Relaxed point defects in BeHgZnTe3 (C2221)

Each is one defect in a periodic cell, named by the atoms that it adds and removes. Nearby atoms may have rearranged, and its site needn't be the most stable one. Unless it was free, the lattice is the bulk crystal's, which may come from another functional.

Be in place of one Te atom (Be9Hg8Te23Zn8, charge +2), loosely relaxed in r2SCAN+rVV10:
48
Lattice="8.9512 -3.0732 -6.0779 8.9512 -3.0732 6.0779 -8.9512 -9.2195 0" pbc="T T T"
Te 2.955 -7.667 -4.585
Te -0.005 -10.841 -4.515
Te 5.958 -4.409 -4.327
Be 1.573 -12.119 -3.14
Zn 4.345 -12.121 -3.112
Zn 4.361 -6.074 -3.064
Be 7.457 -2.956 -3.069
Be 7.56 -9.219 -3.036
Hg 10.54 -6.478 -3.046
Hg 2.631 -9.985 -2.669
Te 6.001 -7.769 -1.778
Te 5.819 -13.86 -1.708
Te -2.998 -10.822 -1.696
Te 0.324 -7.584 -1.69
Te 9.097 -4.236 -1.62
Te 9.072 -10.435 -1.543
Te 2.956 -4.681 -1.31
Te 12.018 -7.894 -1.214
Hg 7.237 -12.009 -0.248
Hg -1.44 -9.03 -0.203
Be 1.424 -6.171 -0.063
Zn 4.626 -3.12 -0.073
Be -7.617 -9.145 0.036
Zn 13.468 -6.099 0.048
Hg -1.608 -2.976 -0.025
Be 10.449 -9.282 0.107
Zn -4.36 -6.041 0.054
Hg 7.279 -6.299 0.223
Zn 4.867 -8.884 0.264
Be 1.08 -12.527 0.361
Te 2.968 -7.533 1.343
Te 11.946 -4.318 1.298
Te -0.064 -4.889 1.42
Te 2.882 -1.405 1.381
Te -0.106 -10.893 1.554
Te 9.061 -7.919 1.582
Te -2.905 -7.535 1.7
Te 6.015 -10.606 1.806
Te 5.972 -4.403 1.76
Zn 4.347 -12.218 3.125
Hg 1.627 -9.295 3.075
Be 7.68 -9.266 3.121
Zn 4.467 -6.188 3.072
Hg 10.498 -6 3.087
Be 7.444 -2.941 3.091
Te 6.058 -7.858 4.368
Te 8.903 -4.242 4.571
Te 2.998 -10.857 4.884

Be in place of one Te atom (Be9Hg8Te23Zn8, charge +4), relaxed in r2SCAN+rVV10:
48
Lattice="8.9512 -3.0732 -6.0779 8.9512 -3.0732 6.0779 -8.9512 -9.2195 0" pbc="T T T"
Te 3.133 -7.476 -4.763
Te -0.031 -11.005 -4.524
Te 5.994 -4.438 -4.305
Zn 4.856 -12.55 -3.358
Be 10.134 -3.531 -3.42
Hg 1.293 -8.862 -3.345
Be 7.623 -9.185 -2.983
Hg 10.48 -6.436 -3
Zn 4.425 -6.073 -2.975
Be 7.401 -3.014 -2.94
Te 6.01 -7.798 -1.752
Te -3.044 -10.836 -1.658
Te 6.027 -13.988 -1.593
Te 9.127 -10.412 -1.529
Te 8.966 -4.334 -1.496
Te 0.046 -7.416 -1.409
Te 12.039 -7.791 -1.258
Te 2.968 -4.714 -1.307
Hg 7.237 -11.913 -0.281
Zn 4.717 -3.296 -0.082
Be -7.45 -9.167 -0.015
Hg -1.584 -9.186 -0.004
Be 10.501 -9.167 0.048
Zn -4.32 -6.106 -0.004
Be 1.511 -6.11 0.045
Hg -1.562 -2.962 -0.036
Zn 13.49 -6.123 0.107
Hg 7.28 -6.36 0.239
Zn 4.935 -8.827 0.339
Be 1.14 -12.54 0.36
Te 12.004 -4.326 1.295
Te 3.008 -7.504 1.38
Te 2.965 -1.429 1.391
Te -0.05 -4.849 1.451
Te -0.045 -10.931 1.593
Te 9.073 -7.946 1.599
Te 6.052 -10.609 1.83
Te -2.918 -7.45 1.775
Te 6.057 -4.437 1.807
Hg 10.559 -6.044 3.029
Zn 4.365 -12.213 3.109
Hg 1.64 -9.251 3.054
Be 7.601 -9.175 3.13
Zn 4.465 -6.137 3.081
Be 7.589 -3.033 3.144
Te 6.034 -7.788 4.379
Te 9.042 -4.314 4.605
Te 3.029 -10.828 4.845

Be in place of one Te atom (Be9Hg8Te23Zn8, charge -2), loosely relaxed in r2SCAN+rVV10:
48
Lattice="8.9512 -3.0732 -6.0779 8.9512 -3.0732 6.0779 -8.9512 -9.2195 0" pbc="T T T"
Be -0.314 -11.6 -4.796
Te 2.877 -7.637 -4.712
Hg 1.532 -10.169 -4.489
Te 5.819 -4.526 -4.315
Be 7.507 -3.175 -3.172
Hg 10.487 -6.108 -3.072
Be 7.478 -9.192 -2.992
Zn 4.271 -6.191 -3.002
Zn 4.416 -12.225 -2.894
Te -2.899 -10.9 -1.772
Te 5.915 -7.789 -1.68
Te 0.166 -7.45 -1.686
Te 5.993 -13.84 -1.587
Te 2.752 -10.756 -1.481
Te 8.944 -4.329 -1.527
Te 8.811 -10.481 -1.393
Te 11.905 -7.807 -1.305
Te 2.956 -4.684 -1.246
Zn 4.393 -9.245 -0.066
Hg -1.428 -9.094 -0.147
Be 1.435 -12.215 -0.02
Be 10.375 -9.226 0.013
Zn -4.357 -6.065 0.017
Be 1.363 -6.144 -0.013
Hg 7.471 -6.136 -0.008
Zn 13.473 -6.117 -0.017
Zn 4.679 -3.059 -0.007
Hg -1.574 -3.001 0.031
Be -7.179 -9.087 0.174
Hg 7.685 -12.638 0.704
Te 2.937 -7.51 1.347
Te 11.916 -4.395 1.327
Te 3.159 -1.419 1.377
Te -0.032 -10.96 1.546
Te -0.041 -4.848 1.535
Te 8.986 -7.882 1.598
Te 5.965 -10.509 1.658
Te -2.953 -7.54 1.719
Te 6.059 -4.445 1.791
Zn 4.536 -12.259 2.977
Zn 4.4 -6.1 3.028
Be 7.523 -9.203 3.083
Hg 1.421 -9.109 3.138
Hg 10.491 -5.993 3.139
Be 7.485 -2.934 3.161
Te 6.003 -7.748 4.359
Te 3.119 -10.848 4.674
Te 8.988 -4.069 4.857

Be in place of one Te atom (Be9Hg8Te23Zn8, charge -4), relaxed in r2SCAN+rVV10:
48
Lattice="8.9512 -3.0732 -6.0779 8.9512 -3.0732 6.0779 -8.9512 -9.2195 0" pbc="T T T"
Te 2.803 -7.657 -4.655
Be -0.113 -11.541 -4.649
Te 5.95 -4.411 -4.295
Hg 0.888 -9.919 -3.386
Zn 4.297 -6.121 -3.183
Be 7.574 -2.935 -3.089
Zn 4.345 -12.252 -2.995
Be 7.457 -9.144 -3.042
Hg 10.535 -6.056 -3.041
Te 5.933 -13.925 -1.78
Te -2.987 -10.864 -1.708
Te 5.895 -7.769 -1.734
Te 0.132 -7.361 -1.552
Te 8.845 -10.433 -1.516
Te 8.969 -4.271 -1.5
Te 2.98 -10.806 -1.278
Te 11.923 -7.792 -1.278
Te 2.967 -4.676 -1.328
Hg -1.485 -9.096 -0.114
Hg 7.498 -6.151 -0.076
Be 1.52 -12.257 0.027
Be 10.399 -9.283 -0.015
Zn -4.51 -6.069 0.045
Be 1.427 -6.058 0.021
Zn 13.549 -6.088 -0.012
Zn 4.543 -3.016 0.036
Hg -1.574 -2.946 0.001
Zn 4.605 -9.271 0.071
Be -7.584 -9.103 0.062
Hg 8.054 -12.833 0.215
Te 2.986 -7.507 1.327
Te 2.977 -1.328 1.277
Te 11.969 -4.45 1.361
Te -0.031 -10.99 1.5
Te 8.927 -8.004 1.505
Te -0.029 -4.783 1.537
Te 6.108 -10.64 1.692
Te -2.999 -7.515 1.704
Te 5.987 -4.511 1.689
Zn 4.47 -12.176 3.02
Hg 10.357 -6.105 2.992
Be 7.436 -3.046 3.024
Be 7.489 -9.227 3.111
Hg 1.457 -9.134 3.069
Zn 4.392 -6.119 3.061
Te 5.954 -7.783 4.405
Te 8.961 -4.271 4.548
Te 2.958 -10.863 4.738

Be in place of one Te atom (Be9Hg8Te23Zn8, charge -3, atomic moments summing to 0.5 μB), loosely relaxed in r2SCAN+rVV10:
48
Lattice="8.9512 -3.0732 -6.0779 8.9512 -3.0732 6.0779 -8.9512 -9.2195 0" pbc="T T T"
Te 2.792 -7.638 -4.656
Be -0.038 -11.452 -4.468
Te 5.927 -4.466 -4.31
Hg 0.688 -9.668 -3.23
Zn 4.298 -6.161 -3.14
Be 7.555 -3.055 -3.085
Zn 4.349 -12.266 -2.951
Be 7.445 -9.161 -3.044
Hg 10.498 -6.059 -3.038
Te 6.004 -13.859 -1.687
Te -2.979 -10.886 -1.729
Te 5.892 -7.797 -1.718
Te 8.889 -10.428 -1.526
Te 0.052 -7.323 -1.488
Te 8.946 -4.307 -1.465
Te 2.907 -10.791 -1.319
Te 11.919 -7.765 -1.285
Te 2.963 -4.684 -1.32
Hg 8.54 -12.993 -0.059
Hg -1.549 -9.124 -0.067
Be 1.491 -12.246 0.025
Be 10.404 -9.24 0.001
Be -7.636 -9.078 -0.039
Zn -4.533 -6.071 0.047
Be 1.446 -6.067 0.041
Hg 7.415 -6.141 -0.026
Zn 13.563 -6.09 -0.022
Hg -1.589 -2.997 -0.01
Zn 4.499 -2.976 0.014
Zn 4.615 -9.354 0.059
Te 3.035 -7.515 1.297
Te 11.973 -4.434 1.34
Te 2.923 -1.288 1.299
Te -0.036 -10.977 1.519
Te 8.918 -7.959 1.533
Te -0.026 -4.799 1.543
Te 6.199 -10.733 1.622
Te -3.037 -7.513 1.723
Te 5.928 -4.443 1.707
Zn 4.523 -12.19 2.981
Hg 1.505 -9.114 3.003
Hg 10.46 -6.119 2.971
Be 7.414 -3.018 3.041
Be 7.449 -9.232 3.08
Zn 4.374 -6.103 3.069
Te 5.916 -7.801 4.38
Te 8.927 -4.316 4.51
Te 2.986 -10.861 4.687

One interstitial Zn atom (Be18Hg18Te54Zn19, charge +2), relaxed in r2SCAN+rVV10:
109
Lattice="8.9512 9.2195 -6.0779 -8.9512 9.2195 6.0779 8.9512 9.2195 12.1559" pbc="T T T"
Te 8.976 10.462 -4.511
Be 7.48 9.194 -3.037
Te 5.965 10.604 -1.721
Te 2.963 7.555 -1.297
Te 2.953 13.699 -1.314
Be 1.467 6.142 0.007
Zn 4.547 9.211 0.012
Be 1.415 12.3 0
Hg 7.386 12.278 0.034
Zn 4.529 15.353 0.018
Te 2.962 4.737 1.315
Te 2.982 10.915 1.282
Te 11.905 13.96 1.309
Te 2.956 17.011 1.319
Te 8.919 10.462 1.522
Te -0.03 13.546 1.524
Te 8.926 16.626 1.54
Te 0.039 7.48 1.584
Te 5.946 7.811 1.734
Te 5.942 13.952 1.743
Zn 4.389 6.136 3.024
Be 7.472 9.206 3.045
Be -1.485 12.293 3.036
Hg 10.431 12.293 3.014
Be 7.47 15.358 3.048
Zn 4.364 18.418 3.048
Hg 1.558 3.083 3.075
Be -1.45 6.135 3.094
Zn 4.383 12.292 3.063
Hg 1.515 15.338 3.055
Zn 13.306 15.346 3.054
Hg 1.753 9.457 3.267
Te -2.999 7.519 4.364
Te 5.928 10.588 4.355
Te -3.009 13.686 4.356
Te 5.933 16.75 4.35
Te -0.024 4.848 4.58
Te -0.078 11.037 4.605
Te 8.921 14.089 4.559
Te -0.025 17.153 4.559
Te 2.963 7.503 4.781
Te -5.967 10.584 4.83
Te 2.954 13.678 4.791
Te 11.903 16.743 4.782
Te 2.959 19.816 4.783
Hg 7.361 12.297 6.044
Hg 7.373 18.442 6.041
Be 1.401 6.131 6.098
Be -7.533 9.174 6.091
Hg -1.584 9.187 6.122
Zn 4.531 9.194 6.101
Zn -4.395 12.3 6.105
Be 1.412 12.293 6.1
Hg -1.553 15.36 6.089
Zn 4.525 15.361 6.084
Be 10.352 15.358 6.077
Be 1.414 18.424 6.075
Zn 13.486 18.406 6.075
Zn 4.512 21.507 6.077
Te 2.949 10.873 7.384
Te 11.913 13.995 7.403
Te 2.941 17.02 7.396
Te 11.898 20.083 7.361
Te 8.871 10.442 7.563
Te -0.035 13.55 7.613
Te 8.907 16.64 7.578
Te 8.91 22.766 7.591
Te 5.933 7.788 7.821
Te -3.016 10.877 7.827
Te 5.937 13.956 7.81
Te 14.898 17.03 7.81
Te 5.949 20.111 7.799
Hg 10.698 12.024 8.905
Zn 4.213 18.603 9.028
Hg 1.518 9.208 9.132
Be 7.469 9.177 9.126
Be -1.483 12.282 9.127
Zn 4.37 12.274 9.09
Hg 1.484 15.351 9.124
Be 7.484 15.356 9.068
Hg 10.474 18.392 9.091
Be 7.464 21.511 9.12
Zn 13.34 15.378 9.15
Zn 13.216 21.369 9.197
Te 5.92 10.587 10.4
Te -3.023 13.677 10.425
Te 5.915 16.81 10.396
Te 5.939 22.9 10.432
Te -0.021 11.019 10.633
Te 9.003 14.026 10.568
Te -0.038 17.148 10.637
Te 8.962 20.245 10.598
Te 2.954 13.665 10.83
Te 2.913 19.866 10.881
Hg 7.436 12.12 12.137
Hg -1.585 15.352 12.148
Zn 7.353 15.373 12.139
Be 1.401 18.405 12.146
Be 1.412 12.287 12.158
Zn 4.428 15.349 12.164
Hg 7.394 18.595 12.162
Zn 4.521 21.526 12.157
Hg 7.381 24.566 12.165
Te 2.945 17.038 13.488
Te 5.948 13.906 13.907
Te 5.897 20.109 13.92
Hg 1.474 15.345 15.185
Zn 4.371 18.395 15.241
Te -0.03 17.149 16.722

Te in place of one Hg atom (Be18Hg17Te55Zn18, charge +2), relaxed in r2SCAN+rVV10:
108
Lattice="8.9512 9.2195 -6.0779 -8.9512 9.2195 6.0779 8.9512 9.2195 12.1559" pbc="T T T"
Te 8.941 10.489 -4.567
Be 7.5 9.221 -3.042
Te 5.968 10.617 -1.736
Te 2.983 7.553 -1.318
Te 2.966 13.686 -1.324
Be 1.458 6.148 -0.027
Zn 4.556 9.217 -0.013
Be 1.435 12.291 0
Hg 7.422 12.272 -0.012
Zn 4.496 15.31 0.055
Te 2.982 4.77 1.319
Te 2.986 10.901 1.297
Te 11.933 13.958 1.321
Te 2.975 17.046 1.308
Te -0.014 7.407 1.474
Te 8.951 10.479 1.513
Te -0.007 13.568 1.516
Te 9.049 16.548 1.648
Te 5.968 7.83 1.728
Te 5.965 13.937 1.73
Hg 1.644 9.105 2.935
Hg 1.556 3.046 3.006
Be -1.371 6.087 2.998
Zn 4.425 6.153 3.039
Be 7.505 9.218 3.036
Be -1.519 12.34 2.994
Zn 4.398 12.272 3.05
Hg 10.483 12.269 3.039
Hg 1.521 15.375 3.042
Zn 13.366 15.364 3.039
Be 7.432 15.322 3.087
Zn 4.37 18.392 3.074
Te -3.049 7.423 4.248
Te 5.976 10.616 4.348
Te -2.988 13.731 4.337
Te 0.097 11.108 4.428
Te 5.958 16.762 4.375
Te 0.026 4.845 4.546
Te 8.951 14.092 4.551
Te 0.002 17.182 4.554
Te 3.003 7.537 4.786
Te -5.981 10.635 4.764
Te 2.977 13.696 4.757
Te 11.948 16.758 4.778
Te 2.988 19.843 4.769
Be 1.475 6.102 6.039
Zn -4.449 12.362 6.018
Be -7.509 9.228 6.073
Te -1.512 9.225 6.08
Zn 4.574 9.228 6.086
Be 1.467 12.337 6.118
Hg 7.4 12.285 6.093
Hg -1.534 15.392 6.076
Zn 4.532 15.362 6.103
Be 10.389 15.372 6.074
Be 1.451 18.436 6.076
Hg 7.413 18.438 6.107
Zn 13.514 18.456 6.083
Zn 4.568 21.504 6.086
Te 3.002 10.918 7.375
Te 11.926 13.973 7.378
Te 2.982 17.048 7.384
Te 11.945 20.121 7.389
Te 8.953 10.488 7.591
Te 0.017 13.6 7.6
Te 8.958 16.636 7.598
Te 8.954 22.777 7.599
Te 5.975 7.823 7.811
Te 5.976 13.976 7.804
Te 14.917 17.049 7.808
Te 5.968 20.118 7.818
Te -3.052 11.031 7.904
Be 7.508 9.228 9.118
Zn 4.42 12.313 9.124
Hg 10.473 12.302 9.095
Hg 1.575 15.386 9.135
Be 7.504 15.376 9.111
Zn 13.329 15.385 9.095
Zn 4.397 18.44 9.118
Hg 10.501 18.441 9.104
Be 7.506 21.514 9.119
Zn 13.362 21.511 9.117
Hg 1.655 9.324 9.208
Be -1.37 12.359 9.155
Te 5.969 10.624 10.421
Te -2.972 13.693 10.435
Te 5.964 16.762 10.416
Te 5.974 22.912 10.425
Te 8.955 14.106 10.624
Te 0.006 17.177 10.629
Te 8.965 20.246 10.625
Te 0.002 11.035 10.664
Te 2.992 13.694 10.85
Te 2.982 19.838 10.845
Hg 7.441 12.295 12.123
Zn 4.555 15.373 12.15
Hg 7.405 18.455 12.111
Zn 4.531 21.528 12.14
Hg 7.389 24.611 12.139
Be 1.469 12.304 12.169
Hg -1.496 15.387 12.174
Be 1.451 18.445 12.153
Te 2.984 17.038 13.464
Te 5.977 13.972 13.881
Te 5.963 20.119 13.859
Hg 1.518 15.374 15.183
Zn 4.361 18.496 15.161
Te 0.006 17.177 16.713

One interstitial Be atom (Be19Hg18Te54Zn18, charge +2), relaxed in r2SCAN+rVV10:
109
Lattice="8.9512 9.2195 -6.0779 -8.9512 9.2195 6.0779 8.9512 9.2195 12.1559" pbc="T T T"
Te 8.999 10.46 -4.502
Be 7.498 9.204 -3.023
Te 5.985 10.634 -1.734
Te 2.983 7.566 -1.304
Te 2.999 13.722 -1.336
Be 1.489 6.158 0.009
Zn 4.569 9.226 -0.006
Be 1.454 12.332 -0.015
Hg 7.407 12.304 0.025
Zn 4.559 15.374 0.019
Te 2.984 4.754 1.315
Te 3.008 10.938 1.267
Te 11.917 13.977 1.308
Te 2.978 17.028 1.316
Te -0.026 7.453 1.502
Te 8.937 10.486 1.519
Te -0.007 13.569 1.508
Te 8.95 16.642 1.532
Te 5.964 7.834 1.73
Te 5.967 13.976 1.739
Zn 4.415 6.149 3.027
Be 7.489 9.23 3.041
Be -1.464 12.328 3.033
Hg 10.454 12.305 3.014
Be 7.496 15.376 3.043
Zn 13.324 15.367 3.042
Zn 4.386 18.439 3.042
Hg 1.58 3.097 3.08
Be -1.438 6.159 3.085
Zn 4.403 12.319 3.056
Hg 1.528 15.363 3.052
Hg 1.755 9.452 3.223
Te 5.947 10.616 4.347
Te 5.956 16.767 4.342
Te -2.979 7.549 4.361
Te -2.986 13.708 4.365
Te -0.007 4.873 4.568
Te -0.053 11.062 4.587
Te 8.946 14.104 4.554
Te -0.002 17.167 4.574
Te 2.977 7.523 4.767
Te -5.964 10.606 4.822
Te 2.973 13.699 4.78
Te 11.915 16.759 4.779
Te 2.985 19.832 4.786
Hg 7.373 12.325 6.037
Hg 7.393 18.458 6.039
Be 1.422 6.149 6.088
Be -7.514 9.186 6.087
Hg -1.553 9.212 6.115
Zn 4.544 9.221 6.089
Zn -4.383 12.308 6.103
Be 1.436 12.314 6.09
Hg -1.537 15.376 6.091
Zn 4.551 15.376 6.072
Be 10.361 15.382 6.075
Be 1.445 18.444 6.088
Zn 13.49 18.417 6.088
Zn 4.529 21.527 6.086
Te 2.964 10.893 7.381
Te 11.907 14.018 7.412
Te 2.98 17.032 7.406
Te 11.929 20.121 7.361
Te 8.872 10.468 7.555
Te -0.02 13.564 7.604
Te 8.924 16.66 7.583
Te 8.918 22.792 7.58
Te 5.943 7.802 7.797
Te -2.995 10.896 7.822
Te 5.96 13.977 7.808
Te 14.916 17.043 7.816
Te 5.973 20.122 7.801
Hg 10.684 12.058 8.919
Hg 1.536 9.228 9.125
Be 7.473 9.187 9.109
Be -1.462 12.299 9.124
Zn 4.371 12.312 9.089
Hg 1.494 15.369 9.112
Be 7.503 15.373 9.075
Hg 10.514 18.421 9.083
Zn 4.283 18.575 9.062
Zn 13.289 21.44 9.148
Be 7.474 21.54 9.114
Zn 13.358 15.384 9.151
Te 5.908 10.583 10.377
Te -3 13.69 10.429
Te 5.943 22.916 10.436
Te 6.01 16.778 10.494
Te -0.004 11.036 10.635
Te 8.936 14.087 10.65
Te -0.019 17.171 10.632
Te 8.994 20.294 10.581
Te 2.955 13.694 10.831
Te 2.935 19.874 10.871
Hg 7.441 12.065 12.121
Hg -1.562 15.374 12.133
Be 7.422 15.389 12.131
Be 1.414 18.431 12.145
Be 1.426 12.304 12.158
Zn 4.435 15.376 12.168
Hg 7.416 18.681 12.161
Zn 4.515 21.552 12.163
Hg 7.391 24.589 12.157
Te 2.944 17.056 13.492
Te 6.033 13.973 13.813
Te 5.904 20.159 13.927
Hg 1.483 15.36 15.191
Zn 4.385 18.42 15.23
Te -0.022 17.175 16.716

Te in place of one Zn atom (Be18Hg18Te55Zn17, charge +2), relaxed in r2SCAN+rVV10:
108
Lattice="8.9512 9.2195 -6.0779 -8.9512 9.2195 6.0779 8.9512 9.2195 12.1559" pbc="T T T"
Te 8.934 10.488 -4.564
Be 7.498 9.222 -3.04
Te 5.963 10.622 -1.744
Te 2.971 7.552 -1.311
Te 2.977 13.705 -1.322
Be 1.448 6.147 -0.013
Zn 4.557 9.214 -0.025
Be 1.436 12.313 -0.03
Hg 7.395 12.289 -0.017
Zn 4.529 15.396 -0.027
Te 2.965 4.725 1.289
Te 2.988 10.915 1.26
Te 11.919 13.941 1.322
Te 2.986 17.051 1.311
Te -0.035 7.402 1.487
Te 8.965 10.495 1.475
Te -0.006 13.553 1.51
Te 8.901 16.629 1.506
Te 5.966 7.829 1.722
Te 5.97 14.003 1.682
Hg 1.371 9.351 2.878
Zn 4.304 12.421 2.943
Hg 1.534 3.045 3.025
Be -1.458 6.147 3.042
Zn 4.436 6.096 2.966
Be 7.539 9.209 2.971
Be -1.473 12.317 3.027
Hg 1.499 15.384 2.999
Zn 4.4 18.437 3.039
Hg 10.465 12.268 3.059
Zn 13.279 15.24 3.135
Be 7.476 15.365 3.051
Te 6.146 10.888 4.135
Te -2.998 7.55 4.322
Te -3.006 13.693 4.344
Te 5.963 16.769 4.35
Te 8.966 14.118 4.548
Te 0.013 4.878 4.55
Te 2.785 7.466 4.604
Te -0.045 11.045 4.564
Te 0.003 17.18 4.551
Te -5.977 10.617 4.77
Te 2.96 13.732 4.754
Te 11.949 16.748 4.814
Te 2.987 19.835 4.759
Be 1.403 12.356 6.01
Hg -1.553 15.384 6.034
Be -7.495 9.231 6.096
Hg -1.598 9.22 6.057
Te 4.621 9.227 6.083
Zn -4.399 12.273 6.07
Zn 4.545 15.383 6.071
Be 10.396 15.359 6.105
Be 1.467 18.433 6.055
Hg 7.393 18.425 6.105
Zn 13.522 18.443 6.108
Zn 4.541 21.487 6.093
Be 1.403 6.093 6.151
Hg 7.525 12.375 6.19
Te 11.921 13.956 7.4
Te 2.988 17.05 7.383
Te 11.937 20.104 7.391
Te 8.954 10.468 7.621
Te 2.779 10.995 7.56
Te -0.009 13.578 7.591
Te 8.943 16.63 7.604
Te 8.976 22.759 7.621
Te -2.989 10.887 7.807
Te 5.95 13.992 7.817
Te 14.916 17.033 7.826
Te 5.958 20.112 7.818
Te 6.158 7.545 7.998
Be -1.458 12.284 9.095
Hg 10.488 12.301 9.136
Hg 1.562 15.371 9.099
Be 7.493 15.382 9.133
Zn 13.326 15.37 9.122
Zn 4.392 18.442 9.127
Hg 10.478 18.437 9.112
Be 7.491 21.499 9.12
Zn 13.339 21.519 9.116
Be 7.536 9.226 9.176
Zn 4.448 12.342 9.194
Hg 1.387 9.092 9.264
Te 5.97 10.609 10.433
Te -3.003 13.667 10.418
Te 5.952 16.769 10.43
Te 5.975 22.868 10.476
Te 8.942 14.103 10.632
Te 0.009 17.194 10.606
Te 8.95 20.241 10.627
Te -0.029 11.041 10.66
Te 2.967 13.713 10.869
Te 2.972 19.835 10.853
Hg -1.395 15.268 12.032
Hg 7.38 18.467 12.131
Be 1.463 12.279 12.168
Hg 7.416 12.306 12.157
Zn 4.556 15.381 12.177
Be 1.449 18.44 12.156
Zn 4.527 21.488 12.193
Hg 7.403 24.587 12.177
Te 2.972 17.047 13.463
Te 5.965 13.966 13.89
Te 5.963 20.112 13.9
Hg 1.546 15.383 15.197
Zn 4.381 18.45 15.19
Te 0.013 17.161 16.75

Te in place of one Be atom (Be17Hg18Te55Zn18, charge +2), relaxed in r2SCAN+rVV10:
108
Lattice="8.9512 9.2195 -6.0779 -8.9512 9.2195 6.0779 8.9512 9.2195 12.1559" pbc="T T T"
Te 8.654 10.826 -4.277
Be 7.416 9.206 -2.94
Te 5.91 10.613 -1.662
Te 2.975 7.547 -1.305
Te 2.996 13.67 -1.305
Zn 4.682 15.246 -0.058
Be 1.457 6.153 -0.003
Be 1.446 12.279 -0.003
Hg 7.461 12.252 0.002
Zn 4.511 9.201 0.059
Te 3.007 4.767 1.305
Te 2.956 10.897 1.328
Te 11.927 13.972 1.306
Te 0.003 7.406 1.504
Te 8.97 10.468 1.532
Te 0.003 13.557 1.516
Te 8.957 16.636 1.538
Te 3.273 16.843 1.567
Te 5.971 7.822 1.743
Te 6.018 13.92 1.754
Be -1.43 6.137 3.015
Hg 1.512 9.214 3.045
Be 7.505 9.216 3.042
Be -1.437 12.287 3.047
Zn 4.397 12.274 3.04
Hg 10.494 12.299 3.029
Be 7.523 15.363 3.05
Zn 13.332 15.378 3.026
Zn 4.422 6.156 3.057
Hg 1.688 3.196 3.173
Hg 1.456 15.287 3.164
Zn 4.54 18.532 3.186
Te -2.938 7.536 4.344
Te 5.974 10.618 4.338
Te -2.937 13.736 4.333
Te 6.017 16.746 4.404
Te -5.713 10.827 4.512
Te -0.013 4.9 4.587
Te 0.004 11.033 4.563
Te 8.975 14.099 4.56
Te 0.001 17.194 4.569
Te 2.958 7.536 4.752
Te 3.008 13.664 4.802
Te 11.942 16.774 4.762
Te 3.004 19.851 4.827
Zn 4.505 9.242 6.021
Hg 7.389 12.325 6.043
Be 1.444 6.161 6.095
Te -7.577 9.213 6.085
Hg -1.489 9.215 6.082
Be 1.449 12.286 6.091
Zn -4.278 12.396 6.138
Hg -1.51 15.386 6.115
Zn 4.547 15.363 6.107
Be 10.416 15.382 6.063
Be 1.46 18.428 6.1
Zn 13.497 18.433 6.079
Hg 7.458 18.469 6.108
Zn 4.585 21.55 6.104
Te 2.973 10.886 7.381
Te 11.967 13.993 7.356
Te 2.985 17.033 7.393
Te 11.939 20.112 7.375
Te 8.926 22.74 7.539
Te 8.92 10.48 7.555
Te 0.011 13.565 7.6
Te 8.971 16.633 7.588
Te 5.909 7.812 7.728
Te -2.934 10.902 7.806
Te 5.977 13.965 7.813
Te 14.9 17.058 7.829
Te 5.969 20.11 7.814
Be 7.409 9.234 9
Hg 10.377 12.371 8.965
Hg 1.556 9.214 9.113
Be -1.425 12.308 9.125
Zn 4.39 12.29 9.087
Hg 1.549 15.356 9.115
Be 7.509 15.38 9.09
Zn 13.335 15.373 9.132
Zn 4.394 18.441 9.111
Hg 10.499 18.439 9.101
Be 7.507 21.501 9.113
Zn 13.356 21.493 9.103
Te 5.938 10.591 10.389
Te -2.974 13.689 10.421
Te 5.975 16.769 10.395
Te 5.928 22.883 10.385
Te 0.015 11.012 10.614
Te 8.96 14.115 10.619
Te 0.009 17.164 10.622
Te 8.966 20.252 10.621
Te 2.987 13.678 10.826
Te 2.969 19.83 10.83
Hg 7.22 12.432 12.003
Be 1.456 12.269 12.123
Hg -1.532 15.376 12.13
Zn 4.545 15.373 12.097
Be 1.434 18.449 12.124
Hg 7.441 18.422 12.108
Zn 4.531 21.492 12.129
Hg 7.246 24.475 12.253
Te 2.986 17.05 13.413
Te 6.01 20.129 13.837
Te 5.918 14.008 13.89
Hg 1.694 15.207 15.015
Zn 4.513 18.357 15.074
Te -0.265 16.85 16.399
